Relaxed structures from a DFT study of these cases:
- HfCl4 adsorbed on a full inhibitor layer of acetic acid (bound by AcOH + OH* → C2H3O2* + H2O; 5.7 per nm²) on wurtzite CoO(0001) with 5.7 bridging OH per nm² (a model of cobalt's native oxide)
- the reaction [C2H3O2]* + HfCl4 → Cl* + [C2H3O2]HfCl3* at a full inhibitor layer of acetic acid (bound by AcOH + OH* → C2H3O2* + H2O; 5.7 per nm²) on wurtzite CoO(0001) with 5.7 bridging OH per nm² (a model of cobalt's native oxide)
- the reaction HfCl4 → HfCl3* + Cl* at a full inhibitor layer of acetic acid (bound by AcOH + OH* → C2H3O2* + H2O; 5.7 per nm²) on wurtzite CoO(0001) with 5.7 bridging OH per nm² (a model of cobalt's native oxide)
- HfCl4 adsorbed on a full inhibitor layer of acetic acid (bound by AcOH + OH* → C2H3O2* + H2O; 5.7 per nm²), less one molecule per cell, on wurtzite CoO(0001) with 5.7 bridging OH per nm² (a model of cobalt's native oxide)
- the reaction HfCl4 → HfCl3* + Cl* at a full inhibitor layer of acetic acid (bound by AcOH + OH* → C2H3O2* + H2O; 5.7 per nm²), less one molecule per cell, on wurtzite CoO(0001) with 5.7 bridging OH per nm² (a model of cobalt's native oxide)
- the reaction O-H* + HfCl4 → O-HfCl3* + HCl at a full inhibitor layer of acetic acid (bound by AcOH + OH* → C2H3O2* + H2O; 5.7 per nm²), less one molecule per cell, on wurtzite CoO(0001) with 5.7 bridging OH per nm² (a model of cobalt's native oxide)
- the reaction [C2H3O2]* + HfCl4 → Cl* + [C2H3O2]HfCl3* at a full inhibitor layer of acetic acid (bound by AcOH + OH* → C2H3O2* + H2O; 5.7 per nm²), less one molecule per cell, on wurtzite CoO(0001) with 5.7 bridging OH per nm² (a model of cobalt's native oxide)

They can include metastable forms and reference structures, such as a clean host or a free molecule. Learned potentials proposed many of the starting structures, and made any amorphous part.

A slab (C16Cl4Co48H32HfO64), relaxed in r2SCAN+rVV10 with the first 40 atoms held:
165
Lattice="12.7368 0 0 -6.3684 11.0304 0 0 0 30" pbc="T T F"
H 1.754 0.906 6
H 8.122 0.905 6.001
H 0.161 3.662 6
H 6.529 3.664 6.001
H -1.429 6.42 6.001
H 4.937 6.42 6
H -3.023 9.176 6.001
H 3.343 9.177 6.001
O 1.616 0.841 6.953
O 7.983 0.842 6.953
O 4.662 0.851 7.036
O 11.029 0.853 7.035
O 0.023 3.599 6.952
O 3.07 3.609 7.035
O 6.391 3.6 6.953
O 9.437 3.61 7.036
O -1.568 6.356 6.953
O 1.477 6.366 7.035
O 4.799 6.357 6.953
O 7.845 6.368 7.035
O -3.161 9.113 6.953
O -0.115 9.124 7.035
O 3.206 9.114 6.953
O 6.253 9.125 7.036
Co -0.131 1.685 7.573
Co 6.237 1.686 7.574
Co -1.722 4.443 7.574
Co 4.645 4.444 7.575
Co -3.314 7.199 7.574
Co 3.053 7.201 7.575
Co -4.906 9.958 7.574
Co 1.461 9.959 7.574
Co 3.227 1.888 7.74
Co 9.595 1.89 7.74
Co 1.635 4.645 7.739
Co 8.002 4.647 7.74
Co 0.044 7.403 7.741
Co 6.411 7.405 7.74
Co -1.549 10.16 7.74
Co 4.818 10.162 7.739
O 6.365 1.801 9.531
O 0.016 1.878 9.535
O -1.699 4.559 9.547
O 4.729 4.581 9.522
O -3.263 7.368 9.535
O 3.153 7.383 9.53
O -4.795 10.143 9.54
O 1.565 10.078 9.532
O 3.126 1.786 9.674
O 9.493 1.806 9.713
O 1.523 4.577 9.678
O 7.939 4.586 9.678
O -0.108 7.325 9.661
O 6.302 7.368 9.67
O -1.647 10.083 9.668
O 4.746 10.151 9.686
Co 11.161 0.988 10.028
Co 6.314 3.645 10.193
Co -1.724 6.395 10.249
Co 4.705 6.404 10.219
Co 1.543 6.466 10.217
Co 7.889 0.838 10.295
Co 1.522 0.911 10.346
Co 4.76 0.908 10.281
Co 3.152 3.649 10.262
Co -0.117 3.697 10.291
Co 7.912 6.447 10.312
Co -3.254 9.177 10.298
Co -0.038 9.186 10.278
Co 3.143 9.197 10.252
Co 6.372 9.228 10.274
Co 9.496 3.661 10.399
O 6.328 3.594 12.122
O 8.017 0.719 12.241
O 4.745 0.939 12.208
O 3.089 3.626 12.196
O -0.173 3.673 12.209
O 4.737 6.333 12.171
O -1.706 6.383 12.183
O 1.519 6.515 12.159
O 7.795 6.46 12.234
O -3.193 9.215 12.244
O -0.01 9.21 12.207
O 3.33 9.24 12.187
O 6.326 9.294 12.203
O 1.35 0.985 12.275
O 9.365 3.53 12.339
Co 6.411 1.759 12.706
Co 1.468 4.634 12.678
Co 3.193 7.358 12.711
Co 4.729 4.492 12.802
Co -0.125 7.348 12.804
Co 6.233 7.423 12.811
Co -3.289 7.367 12.893
Co 1.655 9.901 12.936
Co -4.784 10.179 12.855
Co 3.084 1.812 12.996
Co -1.763 4.566 12.979
Co 7.798 4.596 13.01
Co -1.578 10.146 13.013
Co 9.397 1.774 13.122
Co 4.816 10.075 13.115
Co 0.041 2.03 13.358
O 11.08 0.911 13.775
O 9.427 5.425 14.184
O 3.471 0.437 14.397
O 1.689 2.598 14.509
O 1.653 4.821 14.614
O 3.142 7.447 14.632
O 6.583 1.619 14.655
O 4.747 4.219 14.732
O -0.51 7.315 14.718
O 6.095 7.765 14.724
O 6.943 4.656 14.813
O 1.774 9.221 14.805
O -1.209 9.445 14.838
O -4.639 10.167 14.821
O -3.519 7.48 14.899
O 8.744 1.254 15.038
Cl -1.239 3.436 15.016
O 5.198 9.783 15.057
C 1.824 3.707 15.159
C -3.431 6.252 15.157
C -3.645 10.824 15.215
C 2.342 8.181 15.273
C 7.495 1.261 15.42
C 5.841 4.373 15.354
C -0.929 8.33 15.352
C 5.817 8.726 15.474
Hf 10.77 0.924 15.926
H 1.407 6.812 16.531
C 2.168 3.677 16.608
H 8.698 4.847 16.609
C 9.307 5.743 16.552
C 2.027 7.702 16.656
H -2.201 10.678 16.732
C -3.271 10.849 16.658
C 7.122 0.795 16.781
H 2.811 2.829 16.829
H -2.413 5.433 16.805
C -1.145 8.19 16.834
H 0.897 10.743 16.792
Cl 0.175 1.029 16.906
C 5.824 4.255 16.851
H 2.646 4.612 16.888
H 7.141 8.02 16.939
C 6.214 8.591 16.906
H 6.077 1.033 16.958
H -2.217 8.252 17.017
H 2.878 0.806 17.06
H 1.242 3.55 17.173
H 4.952 3.707 17.195
H 6.741 3.786 17.207
H -0.767 7.244 17.209
H 2.95 7.402 17.15
H -3.835 10.112 17.224
H 5.789 5.267 17.265
H 8.97 6.5 17.257
H 1.516 8.445 17.255
H 5.435 8.029 17.425
H -0.677 9.019 17.364
H 6.319 9.553 17.396
Cl 3.549 10.322 17.445
H 7.777 1.215 17.542
Cl 9.953 2.508 17.596

A slab (C16Co48H32O64), relaxed in r2SCAN+rVV10 with the first 40 atoms held:
160
Lattice="12.7368 0 0 -6.3684 11.0304 0 0 0 25" pbc="T T F"
H 1.754 0.906 6.001
H 8.122 0.905 6.001
H 0.161 3.662 6
H 6.529 3.664 6.001
H -1.429 6.42 6.001
H 4.937 6.42 6.001
H -3.023 9.176 6.001
H 3.343 9.177 6.001
O 1.616 0.841 6.953
O 7.983 0.842 6.953
O 4.662 0.851 7.036
O 11.029 0.853 7.035
O 0.023 3.599 6.952
O 3.07 3.609 7.035
O 6.391 3.6 6.953
O 9.437 3.61 7.036
O -1.568 6.356 6.953
O 1.477 6.366 7.035
O 4.799 6.357 6.953
O 7.845 6.368 7.035
O -3.161 9.113 6.953
O -0.115 9.124 7.035
O 3.206 9.114 6.953
O 6.253 9.125 7.036
Co -0.131 1.685 7.573
Co 6.237 1.686 7.574
Co -1.722 4.443 7.574
Co 4.645 4.444 7.574
Co -3.314 7.199 7.574
Co 3.053 7.201 7.574
Co -4.906 9.958 7.574
Co 1.461 9.959 7.574
Co 3.227 1.888 7.74
Co 9.595 1.89 7.74
Co 1.635 4.645 7.739
Co 8.002 4.647 7.74
Co 0.044 7.403 7.741
Co 6.411 7.405 7.739
Co -1.549 10.16 7.74
Co 4.818 10.162 7.739
O 6.331 1.818 9.533
O -0.072 1.869 9.541
O -1.678 4.613 9.523
O 4.723 4.592 9.544
O 3.162 7.339 9.538
O -3.25 7.353 9.522
O 1.586 10.092 9.518
O -4.795 10.171 9.508
O 3.179 1.823 9.691
O 9.529 1.833 9.691
O 1.542 4.556 9.69
O 7.899 4.604 9.685
O 0.01 7.33 9.671
O 6.34 7.334 9.688
O -1.619 10.082 9.683
O 4.759 10.14 9.677
Co 7.908 0.886 10.206
Co 1.51 0.957 10.217
Co 6.294 3.647 10.229
Co -0.12 3.695 10.249
Co -1.659 6.45 10.186
Co -3.269 9.175 10.197
Co 3.158 9.172 10.212
Co 6.382 9.217 10.23
Co 4.777 0.903 10.32
Co 3.162 3.675 10.327
Co 9.504 3.694 10.312
Co 1.601 6.412 10.313
Co 4.721 6.412 10.263
Co 0.015 9.189 10.276
Co 11.132 0.945 10.367
Co 7.95 6.447 10.365
O 7.942 0.758 12.144
O -1.563 6.49 12.095
O -3.311 9.138 12.136
O 1.495 0.996 12.162
O 6.328 3.541 12.171
O -0.203 3.724 12.204
O 4.784 6.388 12.231
O 3.274 9.147 12.15
O 0.021 9.185 12.224
O 6.421 9.239 12.163
O 4.766 0.84 12.297
O 11.101 0.919 12.346
O 3.124 3.643 12.298
O 9.423 3.65 12.267
O 1.63 6.372 12.276
O 7.975 6.456 12.322
Co 4.782 4.528 12.834
Co 0.026 7.303 12.822
Co 6.355 7.406 12.829
Co -1.663 9.999 12.758
Co -4.77 10.204 12.831
Co 6.422 1.723 12.879
Co 3.145 1.781 12.878
Co 9.44 1.795 12.862
Co -0.057 1.913 12.925
Co 1.471 4.521 12.878
Co 7.839 4.583 12.929
Co -1.764 4.69 12.851
Co 3.222 7.345 12.884
Co 1.675 9.991 12.858
Co 4.83 10.077 12.889
Co -3.128 7.392 13.02
O -2.732 5.743 14.252
O -1.981 8.759 14.346
O 6.315 7.804 14.749
O 3.095 1.305 14.774
O 6.78 1.604 14.802
O 9.028 1.774 14.752
O 0.156 2.263 14.834
O 1.122 4.298 14.775
O 5.015 4.563 14.758
O 7.263 4.636 14.808
O -0.14 7.583 14.793
O 2.97 7.708 14.785
O 1.931 9.711 14.781
O 5.181 9.755 14.794
O -4.541 10.472 14.763
C -1.013 8.411 15.127
C 2.452 0.377 15.342
C 5.859 8.834 15.331
C 7.924 1.675 15.351
C 0.576 3.329 15.377
C 6.124 4.62 15.358
C 2.491 8.726 15.353
C -2.828 5.413 15.529
H 8.25 6.724 15.898
O -2.331 4.395 15.973
H -0.333 9.986 16.327
C -3.559 6.416 16.383
H -2.938 7.304 16.508
C -0.938 9.082 16.461
C 2.407 0.399 16.845
C 2.626 8.805 16.848
C 6.133 8.935 16.806
H -1.925 9.385 16.8
C 7.992 1.64 16.85
C 0.455 3.458 16.867
C 6.077 4.716 16.857
H 7.161 8.638 17.003
H 8.434 0.687 17.146
H 1.463 0.862 17.137
H 0.054 4.442 17.103
H 5.875 5.759 17.112
H 3.425 9.516 17.068
H 3.228 0.989 17.247
H 8.665 2.431 17.185
H 5.26 4.11 17.245
H -0.449 8.44 17.191
H 5.948 9.944 17.167
H -3.953 10.418 17.247
H 7.006 1.744 17.297
H -0.196 2.689 17.273
H 1.454 3.385 17.303
H 7.027 4.424 17.297
H 2.878 7.834 17.266
H 5.479 8.237 17.333
H 1.714 9.192 17.297
H 8.977 5.987 17.362

A slab (C16Cl4Co48H32HfO64), relaxed in r2SCAN+rVV10 with the first 40 atoms held:
165
Lattice="12.7368 0 0 -6.3684 11.0304 0 0 0 30" pbc="T T F"
H 1.754 0.906 6
H 8.122 0.905 6.001
H 0.161 3.662 6
H 6.529 3.664 6.001
H -1.429 6.42 6.001
H 4.937 6.42 6
H -3.023 9.176 6.001
H 3.343 9.177 6.001
O 1.616 0.841 6.953
O 7.983 0.842 6.953
O 4.662 0.851 7.036
O 11.029 0.853 7.035
O 0.023 3.599 6.952
O 3.07 3.609 7.035
O 6.391 3.6 6.953
O 9.437 3.61 7.036
O -1.568 6.356 6.953
O 1.477 6.366 7.035
O 4.799 6.357 6.953
O 7.845 6.368 7.035
O -3.161 9.113 6.953
O -0.115 9.124 7.035
O 3.206 9.114 6.953
O 6.253 9.125 7.036
Co -0.131 1.685 7.573
Co 6.237 1.686 7.574
Co -1.722 4.443 7.574
Co 4.645 4.444 7.575
Co -3.314 7.199 7.574
Co 3.053 7.201 7.575
Co -4.906 9.958 7.574
Co 1.461 9.959 7.574
Co 3.227 1.888 7.74
Co 9.595 1.89 7.74
Co 1.635 4.645 7.739
Co 8.002 4.647 7.74
Co 0.044 7.403 7.741
Co 6.411 7.405 7.74
Co -1.549 10.16 7.74
Co 4.818 10.162 7.739
O 6.311 1.812 9.533
O -1.649 4.568 9.538
O 4.719 4.609 9.541
O -3.265 7.347 9.531
O 3.168 7.35 9.532
O -4.767 10.137 9.528
O 1.604 10.109 9.511
O -0.073 1.859 9.555
O 3.141 1.81 9.683
O 9.525 1.831 9.684
O 1.536 4.565 9.695
O 7.914 4.565 9.682
O -0.01 7.349 9.652
O 6.296 7.321 9.681
O -1.652 10.075 9.679
O 4.78 10.131 9.678
Co -1.654 6.428 10.115
Co 1.497 0.925 10.242
Co 7.901 0.899 10.211
Co 6.276 3.646 10.217
Co 0.009 9.218 10.224
Co 3.169 9.177 10.218
Co 6.396 9.197 10.236
Co 4.748 0.898 10.313
Co -0.09 3.668 10.295
Co 3.167 3.665 10.299
Co 9.517 3.671 10.338
Co 1.593 6.442 10.278
Co 4.69 6.41 10.32
Co 7.907 6.421 10.302
Co -3.256 9.155 10.283
Co 11.115 0.936 10.366
O -1.526 6.441 12.033
O 7.932 0.813 12.144
O 1.444 0.942 12.195
O 6.282 3.568 12.154
O 1.557 6.483 12.217
O 0.037 9.239 12.154
O 3.276 9.161 12.152
O 6.466 9.203 12.168
O 4.688 0.838 12.268
O 11.036 0.909 12.335
O 3.15 3.615 12.257
O 9.477 3.649 12.301
O -0.085 3.702 12.294
O 4.701 6.385 12.289
O 7.874 6.399 12.259
O -3.202 9.051 12.251
Co 6.345 1.729 12.803
Co 1.555 4.615 12.802
Co -1.675 4.659 12.818
Co -3.163 7.199 12.771
Co -0.03 7.412 12.815
Co 1.673 10.034 12.829
Co 3.084 1.774 12.893
Co -0.106 1.854 12.945
Co 4.748 4.52 12.935
Co 7.824 4.528 12.891
Co 6.288 7.38 12.867
Co -1.592 10.015 12.876
Co -4.715 10.142 12.862
Co 4.859 10.063 12.859
Co 9.409 1.798 12.979
Co 3.147 7.381 12.961
O -2.639 5.82 14.226
O 2.356 5.096 14.502
O 6.605 1.614 14.709
O -0.208 7.677 14.742
O 5.307 9.769 14.742
O -4.271 10.36 14.742
O 3.069 1.359 14.787
O 8.842 1.843 14.833
O 5.204 4.6 14.822
O 7.451 4.652 14.804
O 6.37 7.785 14.778
O 3.035 7.913 14.839
O -1.36 9.61 14.775
O 1.955 9.883 14.756
Cl -0.45 1.911 15.21
C 2.69 0.286 15.337
C 7.7 1.664 15.347
C -0.699 8.686 15.332
C 5.975 8.866 15.319
C 6.326 4.657 15.391
C 2.618 8.986 15.36
C -2.687 5.651 15.491
C 1.842 5.111 15.647
O 0.628 4.76 15.82
H -3.116 7.684 15.931
O -2.177 4.626 16.002
H 8.29 6.575 16.139
C -3.374 6.691 16.304
H 3.496 6.144 16.459
C 2.941 0.123 16.801
C 7.616 1.527 16.834
C 2.68 5.52 16.808
C -0.516 8.781 16.819
C 6.33 9.066 16.763
C 2.939 9.244 16.803
H 3.615 10.101 16.846
C 6.317 4.765 16.889
H 7.401 8.915 16.884
H -3.161 10.12 17.016
H 3.72 0.802 17.134
H 6.594 1.318 17.14
Hf -0.629 3.722 17.127
H -0.222 9.797 17.079
H 6.053 10.062 17.1
H 8.293 0.745 17.166
H 5.89 5.733 17.161
H 0.205 8.049 17.173
H 2.024 0.367 17.34
H 7.974 2.444 17.3
H 5.668 3.996 17.306
H 3.08 4.606 17.253
H 7.318 4.681 17.305
H 3.408 8.38 17.265
H -1.466 8.58 17.318
H -3.133 6.586 17.359
H 5.821 8.316 17.371
H 2.039 9.512 17.352
H 2.072 6.01 17.567
Cl 10.594 2.249 18.217
Cl 1.278 2.783 18.204
Cl -0.77 5.574 18.618

A slab (C16Cl4Co48H32HfO64), relaxed in r2SCAN+rVV10 with the first 40 atoms held:
165
Lattice="12.7368 0 0 -6.3684 11.0304 0 0 0 30" pbc="T T F"
H 1.754 0.906 6
H 8.122 0.905 6.001
H 0.161 3.662 6
H 6.529 3.664 6.001
H -1.429 6.42 6.001
H 4.937 6.42 6
H -3.023 9.176 6.001
H 3.343 9.177 6.001
O 1.616 0.841 6.953
O 7.983 0.842 6.953
O 4.662 0.851 7.036
O 11.029 0.853 7.035
O 0.023 3.599 6.952
O 3.07 3.609 7.035
O 6.391 3.6 6.953
O 9.437 3.61 7.036
O -1.568 6.356 6.953
O 1.477 6.366 7.035
O 4.799 6.357 6.953
O 7.845 6.368 7.035
O -3.161 9.113 6.953
O -0.115 9.124 7.035
O 3.206 9.114 6.953
O 6.253 9.125 7.036
Co -0.131 1.685 7.573
Co 6.237 1.686 7.574
Co -1.722 4.443 7.574
Co 4.645 4.444 7.575
Co -3.314 7.199 7.574
Co 3.053 7.201 7.575
Co -4.906 9.958 7.574
Co 1.461 9.959 7.574
Co 3.227 1.888 7.74
Co 9.595 1.89 7.74
Co 1.635 4.645 7.739
Co 8.002 4.647 7.74
Co 0.044 7.403 7.741
Co 6.411 7.405 7.74
Co -1.549 10.16 7.74
Co 4.818 10.162 7.739
O 6.316 1.822 9.534
O -1.647 4.578 9.54
O 4.728 4.6 9.544
O -3.257 7.343 9.522
O 3.196 7.347 9.526
O 1.589 10.093 9.517
O -4.807 10.163 9.512
O -0.086 1.865 9.555
O 3.147 1.797 9.683
O 9.519 1.832 9.684
O 1.543 4.542 9.692
O 7.918 4.595 9.691
O -0.016 7.335 9.662
O 6.337 7.309 9.694
O -1.633 10.077 9.675
O 4.758 10.136 9.675
Co 1.486 0.942 10.242
Co 7.898 0.891 10.2
Co 6.296 3.656 10.23
Co -1.669 6.429 10.167
Co 1.612 6.428 10.231
Co -3.277 9.168 10.194
Co 3.16 9.17 10.222
Co 6.373 9.194 10.223
Co 4.758 0.897 10.307
Co -0.096 3.671 10.3
Co 3.178 3.651 10.299
Co 9.515 3.679 10.33
Co 4.72 6.405 10.315
Co 0.006 9.199 10.255
Co 11.108 0.938 10.37
Co 7.95 6.437 10.381
O 7.933 0.791 12.134
O -1.578 6.458 12.083
O -3.31 9.136 12.128
O 1.441 0.988 12.195
O 6.325 3.576 12.17
O 1.627 6.441 12.168
O 3.25 9.144 12.157
O 0.006 9.204 12.201
O 6.398 9.202 12.153
O 4.727 0.824 12.274
O 11.039 0.911 12.343
O 3.175 3.577 12.259
O 9.466 3.64 12.291
O -0.095 3.708 12.304
O 4.74 6.372 12.287
O 7.99 6.451 12.345
Co 0.024 7.318 12.742
Co 6.376 1.737 12.814
Co 1.575 4.583 12.775
Co -1.698 4.662 12.824
Co -1.671 9.994 12.782
Co 1.654 10.018 12.832
Co -4.798 10.173 12.817
Co 3.111 1.743 12.906
Co 4.768 4.508 12.925
Co 7.857 4.569 12.926
Co 6.338 7.373 12.851
Co 4.816 10.063 12.881
Co 9.404 1.794 12.953
Co -0.114 1.868 12.968
Co -3.109 7.394 13.004
Co 3.186 7.361 12.964
O -2.666 5.703 14.28
O -1.95 8.687 14.347
O 2.372 5.09 14.472
O 6.624 1.538 14.725
O -0.095 7.508 14.716
O -4.47 10.328 14.729
O 3.109 1.194 14.772
O 8.857 1.82 14.816
O 5.183 4.541 14.822
O 7.43 4.61 14.841
O 6.345 7.765 14.769
O 2.981 7.882 14.839
O 5.213 9.714 14.762
O 1.884 9.844 14.761
C -0.959 8.323 15.101
C 2.563 0.195 15.328
C 7.728 1.622 15.348
Cl -0.348 1.804 15.254
C 5.892 8.812 15.328
C 6.296 4.593 15.409
C 2.515 8.926 15.371
C -2.728 5.431 15.522
C 1.87 5.061 15.622
O 0.678 4.645 15.8
H 8.507 6.896 15.897
O -2.159 4.4 15.966
H -0.296 9.891 16.309
H 3.536 6.077 16.441
C -3.435 6.375 16.43
C -0.836 8.948 16.449
C 2.691 0.075 16.812
C 7.677 1.5 16.838
C 2.69 5.492 16.786
H -2.7 7.095 16.798
C 6.163 8.963 16.797
C 2.735 9.132 16.841
C 6.258 4.679 16.908
H -1.81 9.185 16.866
H 7.172 8.622 17.021
H 3.461 9.941 16.958
Hf -0.58 3.639 17.127
H -0.267 8.304 17.117
H 6.024 9.994 17.114
H -3.735 10.066 17.122
H 3.605 0.55 17.162
H 8.337 0.696 17.157
H 6.659 1.329 17.181
H 5.981 5.701 17.179
H 1.853 0.613 17.262
H 8.085 2.405 17.286
H 5.491 4.012 17.298
H 7.222 4.448 17.348
H 3.036 4.59 17.294
H 8.923 5.849 17.302
H 3.115 8.233 17.316
H 1.814 9.447 17.327
H 5.469 8.325 17.35
H 2.069 6.035 17.498
Cl 10.688 2.163 18.284
Cl 1.323 2.831 18.326
Cl -0.783 5.6 18.476

A slab (C14Cl4Co48H30HfO63), relaxed in r2SCAN+rVV10 with the first 40 atoms held:
160
Lattice="12.7368 0 0 -6.3684 11.0304 0 0 0 27.5" pbc="T T F"
H 1.754 0.906 6
H 8.122 0.905 6.001
H 0.161 3.662 6
H 6.529 3.664 6.001
H -1.429 6.42 6.001
H 4.937 6.42 6
H -3.023 9.176 6.001
H 3.343 9.177 6.001
O 1.616 0.841 6.953
O 7.983 0.842 6.953
O 4.662 0.851 7.036
O 11.029 0.853 7.035
O 0.023 3.599 6.952
O 3.07 3.609 7.035
O 6.391 3.6 6.953
O 9.437 3.61 7.036
O -1.568 6.356 6.953
O 1.477 6.366 7.035
O 4.799 6.357 6.953
O 7.845 6.368 7.035
O -3.161 9.113 6.953
O -0.115 9.124 7.035
O 3.206 9.114 6.953
O 6.253 9.125 7.036
Co -0.131 1.685 7.573
Co 6.237 1.686 7.574
Co -1.722 4.443 7.574
Co 4.645 4.444 7.574
Co -3.314 7.199 7.574
Co 3.053 7.201 7.574
Co -4.906 9.958 7.574
Co 1.461 9.959 7.574
Co 3.227 1.888 7.74
Co 9.595 1.89 7.74
Co 1.635 4.645 7.739
Co 8.002 4.647 7.74
Co 0.044 7.403 7.741
Co 6.411 7.405 7.739
Co -1.549 10.16 7.74
Co 4.818 10.162 7.739
O 6.328 1.831 9.536
O -0.047 1.853 9.53
O -1.663 4.621 9.523
O 4.723 4.6 9.546
O -3.256 7.346 9.539
O 3.139 7.33 9.542
O -4.773 10.123 9.524
O 1.601 10.11 9.507
O 3.17 1.807 9.68
O 9.548 1.838 9.686
O 1.556 4.584 9.686
O 7.872 4.587 9.689
O -0.019 7.327 9.671
O 6.294 7.33 9.682
O -1.633 10.091 9.683
O 4.784 10.132 9.678
Co 1.522 0.919 10.217
Co 7.913 0.905 10.191
Co -0.094 3.684 10.203
Co -1.666 6.447 10.218
Co 0.014 9.199 10.226
Co 3.169 9.171 10.189
Co 4.775 0.911 10.332
Co 6.262 3.642 10.264
Co 3.164 3.661 10.299
Co 9.508 3.702 10.277
Co 1.575 6.435 10.344
Co 4.69 6.409 10.294
Co 7.909 6.449 10.318
Co -3.244 9.162 10.269
Co 6.393 9.198 10.262
Co 11.15 0.942 10.356
O 7.968 0.818 12.122
O -0.139 3.694 12.147
O 3.291 9.142 12.122
O 1.504 0.926 12.157
O 6.241 3.551 12.231
O 9.434 3.715 12.232
O -1.583 6.473 12.153
O -3.192 9.09 12.226
O 0.058 9.215 12.156
O 6.447 9.196 12.199
O 4.774 0.889 12.293
O 11.123 0.931 12.325
O 3.122 3.607 12.25
O 1.531 6.418 12.31
O 4.723 6.378 12.265
O 7.861 6.449 12.282
Co 9.476 1.849 12.829
Co 1.497 4.539 12.804
Co 7.794 4.581 12.795
Co -1.684 4.656 12.82
Co -1.573 10.04 12.819
Co 1.702 10.034 12.796
Co -4.714 10.137 12.844
Co 6.434 1.718 12.921
Co 3.128 1.756 12.891
Co -0.018 1.898 12.905
Co 4.709 4.543 12.918
Co -3.197 7.266 12.912
Co -0.039 7.419 12.915
Co 3.155 7.364 12.905
Co 6.274 7.394 12.926
Co 4.841 10.081 12.858
O 9.153 1.801 14.724
O 1.49 4.176 14.73
O -1.85 4.908 14.733
O -1.502 9.702 14.725
O 1.918 9.789 14.71
O 3.008 1.324 14.791
O 6.925 1.477 14.791
O 0.163 2.36 14.798
O -3.061 6.806 14.806
O 2.819 7.728 14.788
O 5.977 7.726 14.84
O -0.316 7.789 14.825
O 5.132 9.813 14.764
O -4.5 10.411 14.751
O 4.294 4.68 14.857
H 3.327 4.582 14.995
Cl 7.336 4.663 15.077
C 2.449 0.335 15.349
C 8.07 1.539 15.326
C 0.781 3.31 15.346
C -2.478 5.821 15.348
C -0.948 8.755 15.35
C 2.345 8.769 15.328
C 5.663 8.842 15.371
Hf 5.337 4.824 16.606
C 2.43 0.289 16.847
C 8.182 1.341 16.807
C 0.712 3.44 16.836
C -2.524 5.695 16.841
C -1.097 8.787 16.843
C 2.286 8.808 16.824
C 5.948 9.007 16.831
H 9.119 0.838 17.036
H 7.016 8.858 16.989
H 0.564 4.485 17.103
H 9.905 4.681 17.098
H -2.137 8.55 17.075
H 1.414 0.517 17.179
H 7.327 0.796 17.195
H -0.08 2.815 17.24
H -1.518 5.842 17.236
H 1.909 7.86 17.198
H 3.296 8.923 17.217
H 1.675 9.637 17.164
H -0.901 9.796 17.206
H 5.648 9.996 17.17
H -3.704 10.312 17.186
H 3.123 1.009 17.272
H 8.198 2.326 17.282
H 1.674 3.141 17.259
H -3.212 6.409 17.281
H -0.449 8.067 17.332
H 5.441 8.233 17.408
Cl 5.176 2.689 17.476
Cl 3.44 5.753 17.638
Cl 6.857 5.885 18.101
